Relaxed crystal structures

Sc2In2S (R-3m), relaxed in r2SCAN:
{"group": "R-3m", "cell": {"a": 3.526, "c": 31.459}, "sites": [["Sc", "6c", 0, 0, 0.2857], ["In", "6c", 0, 0, 0.4552], ["S", "3a", 0, 0, 0]]}

SrGaAs (P3m1), relaxed in r2SCAN:
{"group": "P3m1", "cell": {"a": 4.172, "c": 5.179}, "sites": [["Sr", "1a", 0, 0, 0], ["As", "1b", "1/3", "2/3", 0.3877], ["Ga", "1c", "2/3", "1/3", 0.5909]]}

ZrCu5B2 (Immm), relaxed in r2SCAN:
{"group": "Immm", "cell": {"a": 3.517, "b": 6.387, "c": 8.036}, "sites": [["Zr", "2a", 0, 0, 0], ["Cu", "2d", 0.5, 0, 0.5], ["Cu", "8l", 0, 0.1891, 0.3415], ["B", "4j", 0.5, 0, 0.2359]]}

TiTa2Nb2 (I4/mmm), relaxed in r2SCAN:
{"group": "I4/mmm", "cell": {"a": 3.314, "c": 16.319}, "sites": [["Ti", "2a", 0, 0, 0], ["Ta", "4e", 0, 0, 0.1994], ["Nb", "4e", 0, 0, 0.3994]]}

TiTa2Nb2 (I4/mmm), relaxed in PBEsol:
{"group": "I4/mmm", "cell": {"a": 3.272, "c": 16.188}, "sites": [["Ti", "2a", 0, 0, 0], ["Ta", "4e", 0, 0, 0.1989], ["Nb", "4e", 0, 0, 0.4004]]}

Mg4In (P21/m), relaxed in r2SCAN:
{"group": "P2_1/m", "cell": {"a": 5.524, "b": 5.147, "c": 8.319, "beta": 108.97}, "sites": [["In", "2e", 0.2736, 0.25, 0.2015], ["Mg", "2e", 0.4602, 0.25, 0.6017], ["Mg", "2e", 0.6654, 0.25, 0.0011], ["Mg", "2e", 0.8711, 0.25, 0.3976], ["Mg", "2e", 0.0553, 0.25, 0.7983]]}
